Relaxed structures: CuGa2AsS2

In CuGa2AsS2, every Ga atom was replaced by Al or Sc. Each began in the structure of CuGa2AsS2, and the atoms and the lattice relaxed within its symmetry.

CuGa2AsS2 (I-4m2), relaxed in N12 (VASP):
{"group": "I-4m2", "cell": {"a": 3.823, "c": 16.152}, "sites": [["As", "2c", 0, 0.5, 0.25], ["Cu", "2a", 0, 0, 0], ["Ga", "4e", 0, 0, 0.3396], ["S", "4f", 0, 0.5, 0.5786]]}

CuGa2AsS2 (I-4m2), relaxed in r2SCAN+D3(BJ)+SOC (our DFT code):
{"group": "I-4m2", "cell": {"a": 3.825, "c": 16.128}, "sites": [["As", "2c", 0, 0.5, 0.25], ["Cu", "2a", 0, 0, 0], ["Ga", "4e", 0, 0, 0.3395], ["S", "4f", 0, 0.5, 0.578]]}

CuGa2AsS2 (I-4m2), relaxed in LDA (SIESTA):
{"group": "I-4m2", "cell": {"a": 3.822, "c": 16.016}, "sites": [["As", "2c", 0, 0.5, 0.25], ["Cu", "2a", 0, 0, 0], ["Ga", "4e", 0, 0, 0.3403], ["S", "4f", 0, 0.5, 0.576]]}

CuAl2AsS2 (I-4m2), relaxed in PBEsol (VASP):
{"group": "I-4m2", "cell": {"a": 3.828, "c": 16.058}, "sites": [["Al", "4e", 0, 0, 0.3413], ["As", "2c", 0, 0.5, 0.25], ["Cu", "2a", 0, 0, 0], ["S", "4f", 0, 0.5, 0.5782]]}

CuAl2AsS2 (I-4m2), relaxed in r2SCAN (our DFT code):
{"group": "I-4m2", "cell": {"a": 3.835, "c": 16.153}, "sites": [["Al", "4e", 0, 0, 0.3403], ["As", "2c", 0, 0.5, 0.25], ["Cu", "2a", 0, 0, 0], ["S", "4f", 0, 0.5, 0.5801]]}

CuAl2AsS2 (I-4m2), relaxed in N12 (VASP):
{"group": "I-4m2", "cell": {"a": 3.796, "c": 16.08}, "sites": [["Al", "4e", 0, 0, 0.3401], ["As", "2c", 0, 0.5, 0.25], ["Cu", "2a", 0, 0, 0], ["S", "4f", 0, 0.5, 0.5812]]}

CuAl2AsS2 (I-4m2), relaxed in WC (GPAW):
{"group": "I-4m2", "cell": {"a": 3.832, "c": 16.082}, "sites": [["Al", "4e", 0, 0, 0.341], ["As", "2c", 0, 0.5, 0.25], ["Cu", "2a", 0, 0, 0], ["S", "4f", 0, 0.5, 0.5785]]}

CuAl2AsS2 (I-4m2), relaxed in r2SCAN+D3(BJ)+SOC (our DFT code):
{"group": "I-4m2", "cell": {"a": 3.817, "c": 16.061}, "sites": [["Al", "4e", 0, 0, 0.3405], ["As", "2c", 0, 0.5, 0.25], ["Cu", "2a", 0, 0, 0], ["S", "4f", 0, 0.5, 0.5798]]}

CuSc2AsS2 (I-4m2), relaxed in PBEsol (VASP):
{"group": "I-4m2", "cell": {"a": 4.052, "c": 16.48}, "sites": [["As", "2c", 0, 0.5, 0.25], ["Cu", "2a", 0, 0, 0], ["S", "4f", 0, 0.5, 0.5685], ["Sc", "4e", 0, 0, 0.3486]]}

CuSc2AsS2 (I-4m2), relaxed in r2SCAN (our DFT code):
{"group": "I-4m2", "cell": {"a": 4.094, "c": 16.563}, "sites": [["As", "2c", 0, 0.5, 0.25], ["Cu", "2a", 0, 0, 0], ["S", "4f", 0, 0.5, 0.5696], ["Sc", "4e", 0, 0, 0.3481]]}

CuSc2AsS2 (I-4m2), relaxed in N12 (VASP):
{"group": "I-4m2", "cell": {"a": 4.036, "c": 16.485}, "sites": [["As", "2c", 0, 0.5, 0.25], ["Cu", "2a", 0, 0, 0], ["S", "4f", 0, 0.5, 0.5708], ["Sc", "4e", 0, 0, 0.3478]]}

CuSc2AsS2 (I-4m2), relaxed in WC (GPAW):
{"group": "I-4m2", "cell": {"a": 4.056, "c": 16.457}, "sites": [["As", "2c", 0, 0.5, 0.25], ["Cu", "2a", 0, 0, 0], ["S", "4f", 0, 0.5, 0.569], ["Sc", "4e", 0, 0, 0.3484]]}

CuSc2AsS2 (I-4m2), relaxed in r2SCAN+D3(BJ)+SOC (our DFT code):
{"group": "I-4m2", "cell": {"a": 4.076, "c": 16.449}, "sites": [["As", "2c", 0, 0.5, 0.25], ["Cu", "2a", 0, 0, 0], ["S", "4f", 0, 0.5, 0.5692], ["Sc", "4e", 0, 0, 0.3482]]}

CuSc2AsS2 (I-4m2), relaxed in LDA (SIESTA):
{"group": "I-4m2", "cell": {"a": 4.031, "c": 16.175}, "sites": [["As", "2c", 0, 0.5, 0.25], ["Cu", "2a", 0, 0, 0], ["S", "4f", 0, 0.5, 0.5689], ["Sc", "4e", 0, 0, 0.3485]]}

CuAl2AsS2 (I-4m2), held on the lattice of CuGa2AsS2, relaxed in HSE06 (our DFT code):
{"group": "I-4m2", "cell": {"a": 3.857, "c": 16.358}, "sites": [["Al", "4e", 0, 0, 0.3394], ["As", "2c", 0, 0.5, 0.25], ["Cu", "2a", 0, 0, 0], ["S", "4f", 0, 0.5, 0.5822]]}

CuAl2AsS2 (I-4m2), held on the lattice of CuGa2AsS2, relaxed in PBEsol (VASP):
{"group": "I-4m2", "cell": {"a": 3.835, "c": 16.112}, "sites": [["Al", "4e", 0, 0, 0.3412], ["As", "2c", 0, 0.5, 0.25], ["Cu", "2a", 0, 0, 0], ["S", "4f", 0, 0.5, 0.5783]]}

CuAl2AsS2 (I-4m2), held on the lattice of CuGa2AsS2, relaxed in r2SCAN (our DFT code):
{"group": "I-4m2", "cell": {"a": 3.844, "c": 16.218}, "sites": [["Al", "4e", 0, 0, 0.3402], ["As", "2c", 0, 0.5, 0.25], ["Cu", "2a", 0, 0, 0], ["S", "4f", 0, 0.5, 0.5802]]}

CuAl2AsS2 (I-4m2), held on the lattice of CuGa2AsS2, relaxed in N12 (VASP):
{"group": "I-4m2", "cell": {"a": 3.823, "c": 16.151}, "sites": [["Al", "4e", 0, 0, 0.34], ["As", "2c", 0, 0.5, 0.25], ["Cu", "2a", 0, 0, 0], ["S", "4f", 0, 0.5, 0.5815]]}

CuAl2AsS2 (I-4m2), held on the lattice of CuGa2AsS2, relaxed in WC (GPAW):
{"group": "I-4m2", "cell": {"a": 3.858, "c": 16.172}, "sites": [["Al", "4e", 0, 0, 0.3409], ["As", "2c", 0, 0.5, 0.25], ["Cu", "2a", 0, 0, 0], ["S", "4f", 0, 0.5, 0.5787]]}

CuAl2AsS2 (I-4m2), held on the lattice of CuGa2AsS2, relaxed in r2SCAN+D3(BJ)+SOC (our DFT code):
{"group": "I-4m2", "cell": {"a": 3.824, "c": 16.128}, "sites": [["Al", "4e", 0, 0, 0.3404], ["As", "2c", 0, 0.5, 0.25], ["Cu", "2a", 0, 0, 0], ["S", "4f", 0, 0.5, 0.58]]}
